Relaxed structures: Ag2CdGeTe4

In Ag2CdGeTe4, a fraction x of the Ag atoms was replaced by Au. Every composition used one cell of 8 atoms with 2 of these sites, and the atoms and the lattice relaxed.

Ag2CdGeTe4 (I-4), relaxed in GAM (VASP):
{"group": "I-4", "cell": {"a": 6.676, "c": 12.838}, "sites": [["Ag", "2a", 0, 0, 0], ["Ag", "2d", 0, 0.5, 0.75], ["Cd", "2b", 0, 0, 0.5], ["Ge", "2c", 0, 0.5, 0.25], ["Te", "8g", 0.2292, 0.2656, 0.1311]]}

Ag2CdGeTe4 (I-4), relaxed in HISS (our DFT code):
{"group": "I-4", "cell": {"a": 6.424, "c": 12.43}, "sites": [["Ag", "2a", 0, 0, 0], ["Ag", "2d", 0, 0.5, 0.75], ["Cd", "2b", 0, 0, 0.5], ["Ge", "2c", 0, 0.5, 0.25], ["Te", "8g", 0.2313, 0.2636, 0.1308]]}

AgAuCdGeTe4 (I-4), relaxed in PBEsol (our DFT code):
{"group": "I-4", "cell": {"a": 6.317, "c": 12.454}, "sites": [["Ag", "2d", 0, 0.5, 0.75], ["Au", "2a", 0, 0, 0], ["Cd", "2b", 0, 0, 0.5], ["Ge", "2c", 0, 0.5, 0.25], ["Te", "8g", 0.2347, 0.2499, 0.1286]]}

AgAuCdGeTe4 (I-4), relaxed in GAM (VASP):
{"group": "I-4", "cell": {"a": 6.633, "c": 12.809}, "sites": [["Ag", "2d", 0, 0.5, 0.75], ["Au", "2a", 0, 0, 0], ["Cd", "2b", 0, 0, 0.5], ["Ge", "2c", 0, 0.5, 0.25], ["Te", "8g", 0.2264, 0.2591, 0.1293]]}

AgAuCdGeTe4 (I-4), relaxed in HISS (our DFT code):
{"group": "I-4", "cell": {"a": 6.395, "c": 12.347}, "sites": [["Ag", "2d", 0, 0.5, 0.75], ["Au", "2a", 0, 0, 0], ["Cd", "2b", 0, 0, 0.5], ["Ge", "2c", 0, 0.5, 0.25], ["Te", "8g", 0.2289, 0.2588, 0.1294]]}

AgAuCdGeTe4 (I-4), relaxed in HSE06 (our DFT code):
{"group": "I-4", "cell": {"a": 6.418, "c": 12.444}, "sites": [["Ag", "2d", 0, 0.5, 0.75], ["Au", "2a", 0, 0, 0], ["Cd", "2b", 0, 0, 0.5], ["Ge", "2c", 0, 0.5, 0.25], ["Te", "8g", 0.2296, 0.2567, 0.1292]]}

Au2CdGeTe4 (I-4), relaxed in PBEsol (our DFT code):
{"group": "I-4", "cell": {"a": 6.272, "c": 12.556}, "sites": [["Au", "2a", 0, 0, 0], ["Au", "2d", 0, 0.5, 0.75], ["Cd", "2b", 0, 0, 0.5], ["Ge", "2c", 0, 0.5, 0.25], ["Te", "8g", 0.2384, 0.2456, 0.1292]]}

Au2CdGeTe4 (I-4), relaxed in GAM (VASP):
{"group": "I-4", "cell": {"a": 6.538, "c": 12.97}, "sites": [["Au", "2a", 0, 0, 0], ["Au", "2d", 0, 0.5, 0.75], ["Cd", "2b", 0, 0, 0.5], ["Ge", "2c", 0, 0.5, 0.25], ["Te", "8g", 0.2322, 0.2522, 0.131]]}

Au2CdGeTe4 (I-4), relaxed in HSE06 (our DFT code):
{"group": "I-4", "cell": {"a": 6.326, "c": 12.619}, "sites": [["Au", "2a", 0, 0, 0], ["Au", "2d", 0, 0.5, 0.75], ["Cd", "2b", 0, 0, 0.5], ["Ge", "2c", 0, 0.5, 0.25], ["Te", "8g", 0.2343, 0.2511, 0.1306]]}
